Relaxed surfaces of Fe17Ni12 (I-43m)

Miller indices refer to the conventional cell with roughly a = 8.8 Å. A slab's termination, or an adsorbate's site, needn't be the most stable one. Unless it was free, the lattice is the bulk crystal's, which may come from another functional.

A (110) slab (34 Fe and 24 Ni atoms, net moment 117.9 μB), relaxed in r2SCAN:
58
Lattice="7.5674 0 0 -2.5225 7.1346 0 0 0 25.2852" pbc="T T F"
Fe 5.783 4.998 7.159
Fe 2.785 7.118 7.159
Ni 3.953 3.53 7.403
Ni 2.01 4.904 7.403
Fe 1.691 2.392 7.606
Fe 6.277 2.356 7.551
Fe 0.129 6.704 7.551
Fe 0.251 0.355 7.888
Ni 3.974 1.458 8.277
Ni 0.05 4.233 8.277
Ni 3.953 5.59 8.443
Fe 5.273 3.527 9.543
Fe 1.568 6.147 9.543
Fe 5.943 0.713 9.568
Ni 2.058 0.887 9.564
Ni 0.15 2.236 9.564
Fe 2.525 3.571 9.641
Fe -1.308 5.841 9.568
Ni 3.982 1.562 10.687
Ni 0.145 4.275 10.687
Ni 3.965 5.608 10.723
Fe 0.227 0.322 11.305
Fe 6.261 2.453 11.514
Fe 0.225 6.721 11.514
Fe 1.631 2.306 11.74
Ni 3.965 3.561 11.867
Ni 2.035 4.925 11.867
Fe 5.271 0.14 12.05
Fe -1.625 5.017 12.05
Fe 3.42 1.449 13.235
Fe 0.226 3.708 13.235
Ni 7.08 1.358 13.418
Ni -1.08 7.128 13.418
Fe 4.153 5.874 13.546
Fe 5.27 3.153 13.771
Fe 1.216 6.02 13.771
Fe 2.75 3.889 13.98
Ni 5.19 0.708 14.598
Ni 1.443 2.04 14.562
Ni -1.063 5.129 14.598
Fe 0.003 0.004 15.645
Fe 3.736 2.274 15.717
Fe 6.613 2.58 15.742
Fe 0.898 4.281 15.717
Ni 4.58 4.454 15.721
Ni 2.673 5.803 15.721
Fe 0.228 7.094 15.742
Ni 1.43 2.023 16.842
Ni 5.095 0.665 17.008
Ni -1.071 5.026 17.008
Fe 2.773 3.922 17.397
Fe 5.174 3.136 17.734
Fe 1.233 5.923 17.734
Fe 4.214 5.959 17.679
Ni 7.055 1.337 17.883
Ni -1.092 7.097 17.883
Fe 3.261 1.431 18.126
Fe 0.262 3.551 18.126

A (100) slab (51 Fe and 36 Ni atoms, net moment 175.6 μB), relaxed in r2SCAN with the first 32 atoms held:
87
Lattice="8.7381 0 0 0 8.7381 0 0 0 26.8734" pbc="T T F"
Fe 1.231 1.231 11.065
Fe 7.507 7.507 11.065
Fe 4.369 4.369 11.439
Fe 7.507 1.231 11.813
Fe 1.231 7.507 11.813
Ni 5.187 1.893 12.257
Ni 6.845 3.552 12.257
Ni 1.893 5.187 12.257
Ni 3.552 6.845 12.257
Fe 3.138 0.374 12.67
Fe 0.374 3.138 12.67
Fe 8.364 5.6 12.67
Fe 5.6 8.364 12.67
Fe 2.82 2.82 12.988
Fe 5.918 5.918 12.988
Ni 0.817 0.817 13.332
Ni 7.921 7.921 13.332
Ni 5.187 3.552 13.915
Ni 3.552 5.187 13.915
Fe 7.189 1.549 14.259
Fe 1.549 7.189 14.259
Fe 4.743 1.231 14.577
Fe 7.507 3.995 14.577
Fe 1.231 4.743 14.577
Fe 3.995 7.507 14.577
Ni 2.476 0.817 14.991
Ni 0.817 2.476 14.991
Ni 7.921 6.262 14.991
Ni 6.262 7.921 14.991
Fe 3.138 3.138 15.434
Fe 5.6 5.6 15.434
Fe 0 0 15.808
Fe 0 0 7.487
Fe 5.604 3.134 7.455
Fe 3.134 5.604 7.455
Ni 6.269 0.738 7.922
Ni 8 2.469 7.922
Ni 0.738 6.269 7.922
Ni 2.469 8 7.922
Fe 4.006 1.214 8.297
Fe 1.214 4.006 8.297
Fe 7.524 4.732 8.297
Fe 4.732 7.524 8.297
Fe 1.576 1.576 8.738
Ni 3.518 3.518 8.738
Ni 5.22 5.22 8.738
Fe 7.162 7.162 8.738
Ni 7.921 0.818 9.587
Ni 0.818 7.921 9.587
Fe 5.906 2.832 9.815
Fe 2.832 5.906 9.815
Fe 5.594 0.363 10.211
Fe 8.375 3.144 10.211
Fe 0.363 5.594 10.211
Fe 3.144 8.375 10.211
Ni 3.574 1.928 10.578
Ni 1.928 3.574 10.578
Ni 6.81 5.164 10.578
Ni 5.164 6.81 10.578
Fe 5.629 3.109 16.139
Fe 3.109 5.629 16.139
Ni 6.294 0.797 16.656
Ni 7.941 2.444 16.656
Ni 0.797 6.294 16.656
Ni 2.444 7.941 16.656
Fe 4.001 1.221 17.014
Fe 1.221 4.001 17.014
Fe 7.517 4.737 17.014
Fe 4.737 7.517 17.014
Fe 1.513 1.513 17.423
Fe 7.225 7.225 17.423
Ni 3.568 3.568 17.69
Ni 5.17 5.17 17.69
Ni 7.873 0.865 18.489
Fe 5.866 2.872 18.467
Fe 2.872 5.866 18.467
Ni 0.865 7.873 18.489
Fe 5.581 0.423 18.937
Fe 8.315 3.157 18.937
Fe 0.423 5.581 18.937
Fe 3.157 8.315 18.937
Ni 3.508 1.809 19.247
Ni 1.809 3.508 19.247
Ni 6.929 5.23 19.247
Ni 5.23 6.929 19.247
Fe 1.145 1.145 19.8
Fe 7.593 7.593 19.8

A (211) slab (51 Fe and 36 Ni atoms, net moment 177.1 μB), relaxed in r2SCAN with the first 29 atoms held:
87
Lattice="7.5674 0 0 0 12.3576 0 0 0 24.2328" pbc="T T F"
Fe 0.216 4.224 10.637
Fe 0.216 8.133 10.637
Fe 0.161 0 11.066
Fe 5.045 0 11.066
Ni 6.474 2.329 11.056
Ni 6.474 10.029 11.056
Fe 2.738 3.696 11.189
Fe 2.738 8.662 11.189
Fe 5.261 4.438 11.371
Fe 5.261 7.92 11.371
Ni 2.672 1.173 11.743
Ni 2.672 11.185 11.743
Fe 3.408 6.179 11.766
Ni 7.082 6.179 11.944
Ni 4.559 2.329 12.41
Ni 4.559 10.029 12.41
Fe 0.885 2.483 12.5
Fe 0.885 9.874 12.5
Ni 1.43 5.006 12.621
Ni 1.43 7.352 12.621
Ni 6.474 1.156 13.087
Ni 6.474 11.201 13.087
Fe 1.206 0 13.323
Ni 5.194 6.179 13.279
Fe 6.673 3.988 13.368
Fe 6.673 8.369 13.368
Fe 3.728 4.224 13.505
Fe 3.728 8.133 13.505
Fe 4.151 0 13.595
Fe 5.245 1.998 7.253
Fe 5.245 10.36 7.253
Ni 4.006 3.942 7.498
Ni 4.006 8.416 7.498
Fe 5.217 6.179 7.615
Fe 2.756 1.644 7.8
Fe 0.267 2.596 7.786
Fe 0.267 9.762 7.786
Fe 2.756 10.713 7.8
Fe 2.534 6.179 7.888
Ni 0.18 5.04 8.233
Ni 0.18 7.318 8.233
Fe 0.773 0 8.257
Ni 4.536 0 8.324
Ni 2.075 3.826 8.78
Ni 2.075 8.532 8.78
Fe 5.91 3.753 8.874
Fe 5.91 8.605 8.874
Ni 6.449 1.167 9.087
Ni 6.449 11.191 9.087
Ni 3.943 5.023 9.573
Ni 3.943 7.335 9.573
Ni 2.679 0 9.676
Fe 4.139 2.211 9.783
Fe 6.249 6.179 9.752
Fe 4.139 10.147 9.783
Fe 1.226 1.939 9.936
Fe 1.226 10.419 9.936
Fe 1.618 6.179 10.119
Fe 2.74 1.953 14.211
Fe 2.74 10.405 14.211
Ni 1.41 3.828 14.62
Fe 0.053 6.179 14.579
Ni 1.41 8.529 14.62
Fe 5.252 2.467 14.749
Fe 2.749 6.179 14.701
Fe 5.252 9.891 14.749
Fe 0.191 1.703 14.923
Fe 0.191 10.655 14.923
Ni 5.211 5 15.343
Ni 5.211 7.358 15.343
Fe 5.859 0 15.389
Ni 2.025 0 15.58
Ni 7.066 3.802 16.023
Ni 7.066 8.555 16.023
Fe 3.44 3.679 16.075
Fe 3.44 8.679 16.075
Ni 3.903 1.253 16.226
Ni 3.903 11.104 16.226
Ni 1.518 5.007 16.61
Ni 1.518 7.351 16.61
Ni 0.124 0 16.842
Fe 1.491 2.292 16.769
Fe 6.867 6.179 16.8
Fe 1.491 10.065 16.769
Fe 3.698 6.179 16.885
Fe 6.218 1.867 17.002
Fe 6.218 10.49 17.002
